Relaxed surfaces of WRu3Si2 (P4/mmm)

Miller indices refer to the conventional cell with roughly a = 2.9 Å, c = 9.6 Å. A slab's termination, or an adsorbate's site, needn't be the most stable one. Unless it was free, the lattice is the bulk crystal's, which may come from another functional.

A (103) slab (12 Ru, 8 Si and 4 W atoms), relaxed in RPBE:
24
Lattice="2.8994 0 0 0 12.9986 0 0 0 21.584" pbc="T T F"
Ru 1.45 4.839 7.443
Si 0 2.787 7.457
Ru 1.45 0.663 7.55
Si 0 11.576 7.569
W 0 7.134 7.818
Ru 1.45 9.507 7.796
Si 0 0.806 9.514
Ru 1.45 2.834 9.527
W 0 5.158 9.699
Si 0 9.666 9.732
Ru 1.45 11.759 9.757
Ru 1.45 7.59 9.961
Ru 1.45 0.945 11.623
Ru 1.45 9.775 11.827
W 0 3.377 11.885
Si 0 11.868 11.852
Ru 1.45 5.701 12.057
Si 0 7.729 12.07
W 0 1.401 13.766
Ru 1.45 12.027 13.787
Ru 1.45 7.872 14.034
Si 0 9.958 14.015
Ru 1.45 3.696 14.141
Si 0 5.749 14.126

A (103) slab with CO added as an adsorbate (1 C, 1 O, 24 Ru, 16 Si and 8 W atoms), relaxed in RPBE with the first 24 atoms held:
50
Lattice="5.7989 0 0 0 12.9986 0 0 0 21.584" pbc="T T F"
Si 0 2.787 6.207
Si 2.899 2.787 6.207
Ru 1.45 4.839 6.193
Ru 4.349 4.839 6.193
Ru 1.45 0.663 6.3
Ru 4.349 0.663 6.3
Si 0 11.576 6.319
Si 2.899 11.576 6.319
Ru 1.45 9.507 6.546
Ru 4.349 9.507 6.546
W 0 7.134 6.568
W 2.899 7.134 6.568
Si 0 0.806 8.264
Si 2.899 0.806 8.264
Ru 1.45 2.834 8.277
Ru 4.349 2.834 8.277
W 0 5.158 8.449
W 2.899 5.158 8.449
Si 0 9.666 8.482
Si 2.899 9.666 8.482
Ru 1.45 11.759 8.507
Ru 4.349 11.759 8.507
Ru 1.45 7.59 8.711
Ru 4.349 7.59 8.711
Ru 1.45 0.912 10.382
Ru 4.349 0.956 10.394
W 0.002 3.377 10.632
W 2.897 3.377 10.632
Ru 4.349 9.751 10.555
Si 2.912 11.881 10.595
Si 5.787 11.881 10.595
Ru 1.45 9.874 10.664
Ru 1.45 5.684 10.788
Ru 4.349 5.7 10.813
Si 0.002 7.724 10.816
Si 2.897 7.724 10.816
W 2.927 1.403 12.534
W 5.771 1.403 12.534
Ru 4.349 11.998 12.518
Ru 1.45 12.013 12.747
Ru 1.45 7.835 12.767
Ru 4.349 7.888 12.791
Si 0.003 9.922 12.778
Si 2.896 9.922 12.778
Ru 1.45 3.704 12.884
Ru 4.349 3.682 12.878
Si 2.905 5.743 12.881
Si 5.793 5.743 12.881
C 1.45 12.38 14.61
O 1.45 12.557 15.76
